Relaxed crystal structures

ZnZrF6 (R-3), relaxed in r2SCAN+U:
{"group": "R-3", "cell": {"a": 5.389, "c": 14.035}, "sites": [["Zn", "3a", 0, 0, 0], ["Zr", "3b", 0, 0, 0.5], ["F", "18f", 0.0004, 0.4023, 0.7503]]}
